Relaxed structures from a DFT study of SiF2CH3 adsorbed on Mo/Si-terminated tetragonal MoSi2(110)

They can include metastable forms and reference structures, such as a clean host or a free molecule. Learned potentials proposed many of the starting structures, and made any amorphous part.

A slab (CF2H3Mo28Si57), relaxed in rev-vdW-DF2 with the first 42 atoms held:
91
Lattice="12.0174 0 0 -6.0044 10.4182 0 0 0 25" pbc="T T F"
Si 10.746 0.245 6
Mo 8.155 0.744 6
Si 5.564 1.243 6
Si 3.021 1.733 6
Mo 0.43 2.232 6
Si 9.857 2.732 6
Si 7.314 3.222 6
Mo 4.723 3.721 6
Si 2.132 4.22 6
Si -0.411 4.71 6
Mo -3.002 5.209 6
Si 6.424 5.708 6
Si 3.881 6.198 6
Mo 1.29 6.697 6
Si -1.301 7.197 6
Si -3.844 7.686 6
Mo 5.583 8.186 6
Si 2.992 8.685 6
Si 0.449 9.175 6
Mo -2.142 9.674 6
Si -4.733 10.173 6
Mo 0 0 8.274
Si 9.426 0.499 8.274
Si 6.884 0.989 8.274
Mo 4.293 1.488 8.274
Si 1.702 1.988 8.274
Si -0.841 2.477 8.274
Mo 8.585 2.977 8.274
Si 5.994 3.476 8.274
Si 3.451 3.966 8.274
Mo 0.86 4.465 8.274
Si -1.731 4.964 8.274
Si 7.744 5.454 8.274
Mo 5.153 5.953 8.274
Si 2.562 6.452 8.274
Si 0.019 6.942 8.274
Mo -2.572 7.441 8.274
Si 6.854 7.941 8.274
Si 4.312 8.431 8.274
Mo 1.721 8.93 8.274
Si -0.871 9.429 8.274
Si -3.413 9.919 8.274
Mo 8.155 0.747 10.526
Mo 0.436 2.23 10.514
Mo 4.717 3.723 10.514
Mo 9.014 5.207 10.526
Mo 1.292 6.699 10.518
Mo 5.584 8.185 10.517
Mo -2.141 9.672 10.518
Si 10.747 0.245 10.572
Si 5.565 1.243 10.576
Si 3.023 1.732 10.57
Si 9.868 2.73 10.566
Si 7.299 3.224 10.555
Si 2.13 4.221 10.572
Si -0.41 4.71 10.571
Si 6.426 5.707 10.577
Si 3.882 6.198 10.569
Si -1.299 7.196 10.569
Si -3.844 7.686 10.569
Si 2.994 8.685 10.568
Si 0.45 9.177 10.569
Si -4.732 10.172 10.572
Mo 4.294 1.49 12.726
Mo 8.599 2.974 12.738
Mo 0.859 4.466 12.728
Mo 5.151 5.949 12.726
Mo -2.57 7.439 12.721
Mo 1.724 8.933 12.72
Mo -6.004 10.417 12.728
Si 9.4 0.503 12.839
Si 1.672 1.993 12.826
Si -0.827 2.476 12.828
Si 5.98 3.475 12.817
Si 3.479 3.958 12.829
Si -1.757 4.966 12.836
Si 2.54 6.451 12.82
Si 0.043 6.942 12.822
Si 6.83 7.933 12.822
Si 4.336 8.429 12.82
Si -0.891 9.436 12.823
Si -3.388 9.921 12.824
Si 6.926 0.99 12.854
Si 7.783 5.442 12.857
Si 8.832 2.929 15.299
F 9.469 1.523 15.854
F -2.096 4.02 15.856
H 6.863 4.189 16.148
H 6.549 2.435 16.154
C 7.31 3.205 16.359
H 7.575 3.161 17.426

A slab (CF2H3Mo28Si57), relaxed in rev-vdW-DF2 with the first 42 atoms held:
91
Lattice="12.0174 0 0 -6.0044 10.4182 0 0 0 25" pbc="T T F"
Si 10.746 0.245 6
Mo 8.155 0.744 6
Si 5.564 1.243 6
Si 3.021 1.733 6
Mo 0.43 2.232 6
Si 9.857 2.732 6
Si 7.314 3.222 6
Mo 4.723 3.721 6
Si 2.132 4.22 6
Si -0.411 4.71 6
Mo -3.002 5.209 6
Si 6.424 5.708 6
Si 3.881 6.198 6
Mo 1.29 6.697 6
Si -1.301 7.197 6
Si -3.844 7.686 6
Mo 5.583 8.186 6
Si 2.992 8.685 6
Si 0.449 9.175 6
Mo -2.142 9.674 6
Si -4.733 10.173 6
Mo 0 0 8.274
Si 9.426 0.499 8.274
Si 6.884 0.989 8.274
Mo 4.293 1.488 8.274
Si 1.702 1.988 8.274
Si -0.841 2.477 8.274
Mo 8.585 2.977 8.274
Si 5.994 3.476 8.274
Si 3.451 3.966 8.274
Mo 0.86 4.465 8.274
Si -1.731 4.964 8.274
Si 7.744 5.454 8.274
Mo 5.153 5.953 8.274
Si 2.562 6.452 8.274
Si 0.019 6.942 8.274
Mo -2.572 7.441 8.274
Si 6.854 7.941 8.274
Si 4.312 8.431 8.274
Mo 1.721 8.93 8.274
Si -0.871 9.429 8.274
Si -3.413 9.919 8.274
Mo 8.153 0.742 10.526
Mo 0.431 2.234 10.518
Mo 4.724 3.72 10.517
Mo -3.002 5.207 10.518
Mo 1.29 6.701 10.526
Mo 5.589 8.184 10.514
Mo -2.148 9.676 10.514
Si 10.747 0.245 10.571
Si 5.566 1.242 10.577
Si 3.022 1.733 10.569
Si 9.858 2.731 10.569
Si 7.314 3.221 10.569
Si 2.134 4.221 10.568
Si -0.411 4.712 10.569
Si 6.425 5.707 10.572
Si 3.882 6.199 10.572
Si -1.3 7.196 10.576
Si -3.842 7.686 10.57
Si 3.004 8.683 10.566
Si 0.435 9.177 10.555
Si -4.734 10.174 10.572
Mo -0.002 0.001 12.728
Mo 4.291 1.484 12.726
Mo 8.587 2.974 12.721
Mo 0.864 4.468 12.72
Mo 5.153 5.952 12.728
Mo -2.571 7.443 12.726
Mo 1.734 8.927 12.738
Si 9.4 0.501 12.836
Si 1.68 1.986 12.82
Si -0.818 2.477 12.822
Si 5.97 3.468 12.822
Si 3.475 3.964 12.82
Si -1.751 4.971 12.823
Si 7.769 5.456 12.824
Si 2.536 6.456 12.839
Si 6.825 7.946 12.826
Si 4.326 8.43 12.828
Si -0.885 9.428 12.817
Si -3.385 9.912 12.829
Si 6.923 0.977 12.856
Si 0.061 6.943 12.854
Si 1.965 8.874 15.298
F 2.575 7.455 15.851
F 3.076 9.944 15.856
H -0.329 8.427 16.152
H 0.025 10.173 16.157
C 0.449 9.178 16.361
H 0.715 9.121 17.428

A slab (CF2H3Mo28Si57), relaxed in rev-vdW-DF2 with the first 42 atoms held:
91
Lattice="12.0174 0 0 -6.0044 10.4182 0 0 0 25" pbc="T T F"
Si 10.746 0.245 6
Mo 8.155 0.744 6
Si 5.564 1.243 6
Si 3.021 1.733 6
Mo 0.43 2.232 6
Si 9.857 2.732 6
Si 7.314 3.222 6
Mo 4.723 3.721 6
Si 2.132 4.22 6
Si -0.411 4.71 6
Mo -3.002 5.209 6
Si 6.424 5.708 6
Si 3.881 6.198 6
Mo 1.29 6.697 6
Si -1.301 7.197 6
Si -3.844 7.686 6
Mo 5.583 8.186 6
Si 2.992 8.685 6
Si 0.449 9.175 6
Mo -2.142 9.674 6
Si -4.733 10.173 6
Mo 0 0 8.274
Si 9.426 0.499 8.274
Si 6.884 0.989 8.274
Mo 4.293 1.488 8.274
Si 1.702 1.988 8.274
Si -0.841 2.477 8.274
Mo 8.585 2.977 8.274
Si 5.994 3.476 8.274
Si 3.451 3.966 8.274
Mo 0.86 4.465 8.274
Si -1.731 4.964 8.274
Si 7.744 5.454 8.274
Mo 5.153 5.953 8.274
Si 2.562 6.452 8.274
Si 0.019 6.942 8.274
Mo -2.572 7.441 8.274
Si 6.854 7.941 8.274
Si 4.312 8.431 8.274
Mo 1.721 8.93 8.274
Si -0.871 9.429 8.274
Si -3.413 9.919 8.274
Mo 8.156 0.746 10.518
Mo 0.431 2.232 10.516
Mo 4.723 3.719 10.518
Mo -3.002 5.212 10.526
Mo 1.297 6.695 10.514
Mo 5.577 8.187 10.514
Mo -2.143 9.671 10.526
Si 10.747 0.245 10.569
Si 5.566 1.243 10.569
Si 3.021 1.732 10.569
Si 9.858 2.732 10.568
Si 7.314 3.223 10.569
Si 2.132 4.219 10.572
Si -0.41 4.71 10.572
Si 6.425 5.708 10.577
Si 3.883 6.197 10.57
Si -1.289 7.195 10.566
Si -3.858 7.689 10.555
Si 2.991 8.686 10.572
Si 0.451 9.174 10.571
Si -4.731 10.172 10.577
Mo 4.294 1.485 12.721
Mo 8.589 2.979 12.72
Mo 0.861 4.464 12.728
Mo 5.154 5.954 12.726
Mo -2.558 7.439 12.738
Mo 1.719 8.931 12.728
Mo 6.011 10.414 12.726
Si 9.405 0.497 12.82
Si 6.907 0.989 12.822
Si 1.677 1.98 12.822
Si -0.817 2.476 12.82
Si 5.974 3.483 12.823
Si 3.477 3.968 12.824
Si -1.757 4.968 12.839
Si 2.532 6.458 12.826
Si 0.033 6.941 12.827
Si 6.841 7.94 12.817
Si 4.34 8.423 12.829
Si -0.897 9.431 12.836
Si 7.786 5.455 12.855
Si -3.374 9.907 12.856
Si -2.324 7.4 15.298
F -1.197 8.458 15.848
F -1.734 5.977 15.86
H 7.392 6.997 16.155
H -4.24 8.736 16.152
C -3.834 7.734 16.36
H -3.569 7.678 17.427

A slab (CF2H3Mo28Si57), relaxed in rev-vdW-DF2 with the first 42 atoms held:
91
Lattice="12.0174 0 0 -6.0044 10.4182 0 0 0 25" pbc="T T F"
Si 10.746 0.245 6
Mo 8.155 0.744 6
Si 5.564 1.243 6
Si 3.021 1.733 6
Mo 0.43 2.232 6
Si 9.857 2.732 6
Si 7.314 3.222 6
Mo 4.723 3.721 6
Si 2.132 4.22 6
Si -0.411 4.71 6
Mo -3.002 5.209 6
Si 6.424 5.708 6
Si 3.881 6.198 6
Mo 1.29 6.697 6
Si -1.301 7.197 6
Si -3.844 7.686 6
Mo 5.583 8.186 6
Si 2.992 8.685 6
Si 0.449 9.175 6
Mo -2.142 9.674 6
Si -4.733 10.173 6
Mo 0 0 8.274
Si 9.426 0.499 8.274
Si 6.884 0.989 8.274
Mo 4.293 1.488 8.274
Si 1.702 1.988 8.274
Si -0.841 2.477 8.274
Mo 8.585 2.977 8.274
Si 5.994 3.476 8.274
Si 3.451 3.966 8.274
Mo 0.86 4.465 8.274
Si -1.731 4.964 8.274
Si 7.744 5.454 8.274
Mo 5.153 5.953 8.274
Si 2.562 6.452 8.274
Si 0.019 6.942 8.274
Mo -2.572 7.441 8.274
Si 6.854 7.941 8.274
Si 4.312 8.431 8.274
Mo 1.721 8.93 8.274
Si -0.871 9.429 8.274
Si -3.413 9.919 8.274
Mo 8.155 0.745 10.519
Mo 0.43 2.232 10.517
Mo 4.722 3.718 10.517
Mo -3.002 5.212 10.524
Mo 1.296 6.696 10.515
Mo 5.578 8.188 10.515
Mo -2.143 9.671 10.524
Si 10.746 0.245 10.572
Si 5.564 1.242 10.569
Si 3.02 1.732 10.568
Si 9.858 2.732 10.569
Si 7.313 3.223 10.568
Si 2.132 4.22 10.57
Si -0.411 4.711 10.574
Si 6.424 5.708 10.574
Si 3.883 6.197 10.571
Si -1.288 7.194 10.562
Si -3.856 7.688 10.562
Si 2.991 8.686 10.572
Si 0.45 9.174 10.571
Si -4.734 10.172 10.573
Mo -0.001 -0.001 12.727
Mo 4.29 1.481 12.721
Mo 8.585 2.981 12.72
Mo 0.862 4.466 12.726
Mo 5.154 5.952 12.727
Mo -2.569 7.449 12.74
Mo 1.719 8.931 12.726
Si 9.401 0.499 12.824
Si 6.907 0.987 12.824
Si 1.677 1.986 12.82
Si -0.816 2.481 12.823
Si 5.971 3.478 12.821
Si 3.476 3.969 12.821
Si -1.76 4.973 12.84
Si 7.777 5.46 12.84
Si 2.531 6.46 12.828
Si 0.032 6.946 12.83
Si 6.843 7.943 12.831
Si 4.343 8.423 12.829
Si -0.898 9.433 12.836
Si -3.384 9.914 12.84
Si -2.502 7.756 15.292
F -1.127 8.494 15.805
F -3.661 8.783 15.834
H -1.839 5.545 16.212
H 8.409 5.74 16.235
C -2.654 6.258 16.412
H -2.606 6.563 17.468

A slab (CF2H3Mo28Si57), relaxed in rev-vdW-DF2 with the first 42 atoms held:
91
Lattice="12.0174 0 0 -6.0044 10.4182 0 0 0 25" pbc="T T F"
Si 10.746 0.245 6
Mo 8.155 0.744 6
Si 5.564 1.243 6
Si 3.021 1.733 6
Mo 0.43 2.232 6
Si 9.857 2.732 6
Si 7.314 3.222 6
Mo 4.723 3.721 6
Si 2.132 4.22 6
Si -0.411 4.71 6
Mo -3.002 5.209 6
Si 6.424 5.708 6
Si 3.881 6.198 6
Mo 1.29 6.697 6
Si -1.301 7.197 6
Si -3.844 7.686 6
Mo 5.583 8.186 6
Si 2.992 8.685 6
Si 0.449 9.175 6
Mo -2.142 9.674 6
Si -4.733 10.173 6
Mo 0 0 8.274
Si 9.426 0.499 8.274
Si 6.884 0.989 8.274
Mo 4.293 1.488 8.274
Si 1.702 1.988 8.274
Si -0.841 2.477 8.274
Mo 8.585 2.977 8.274
Si 5.994 3.476 8.274
Si 3.451 3.966 8.274
Mo 0.86 4.465 8.274
Si -1.731 4.964 8.274
Si 7.744 5.454 8.274
Mo 5.153 5.953 8.274
Si 2.562 6.452 8.274
Si 0.019 6.942 8.274
Mo -2.572 7.441 8.274
Si 6.854 7.941 8.274
Si 4.312 8.431 8.274
Mo 1.721 8.93 8.274
Si -0.871 9.429 8.274
Si -3.413 9.919 8.274
Mo 8.155 0.747 10.517
Mo 0.431 2.233 10.517
Mo 4.723 3.719 10.519
Mo -3.001 5.212 10.524
Mo 1.295 6.696 10.515
Mo 5.577 8.187 10.515
Mo -2.142 9.671 10.524
Si 10.746 0.245 10.57
Si 5.565 1.242 10.568
Si 3.02 1.733 10.569
Si 9.857 2.733 10.568
Si 7.313 3.223 10.569
Si 2.132 4.22 10.572
Si -0.411 4.711 10.573
Si 6.423 5.709 10.571
Si 3.882 6.197 10.572
Si -1.288 7.195 10.562
Si -3.856 7.689 10.562
Si 2.99 8.686 10.571
Si 0.449 9.174 10.574
Si -4.733 10.172 10.574
Mo 4.292 1.484 12.72
Mo 8.587 2.984 12.721
Mo 0.861 4.466 12.727
Mo 5.154 5.952 12.726
Mo -2.576 7.435 12.74
Mo 1.719 8.931 12.727
Mo 6.011 10.417 12.726
Si 9.401 0.496 12.821
Si 6.906 0.987 12.821
Si 1.676 1.984 12.823
Si -0.817 2.479 12.82
Si 5.971 3.478 12.824
Si 3.477 3.965 12.824
Si -1.761 4.97 12.841
Si 7.771 5.449 12.835
Si 2.53 6.46 12.829
Si 0.031 6.94 12.831
Si 6.842 7.937 12.83
Si 4.343 8.423 12.828
Si -0.904 9.423 12.841
Si -3.385 9.91 12.839
Si -2.647 7.131 15.292
F -1.464 6.138 15.842
F 8.013 6.358 15.801
H -1.599 9.177 16.239
H -3.373 9.328 16.199
C -2.543 8.636 16.408
H -2.593 8.333 17.466
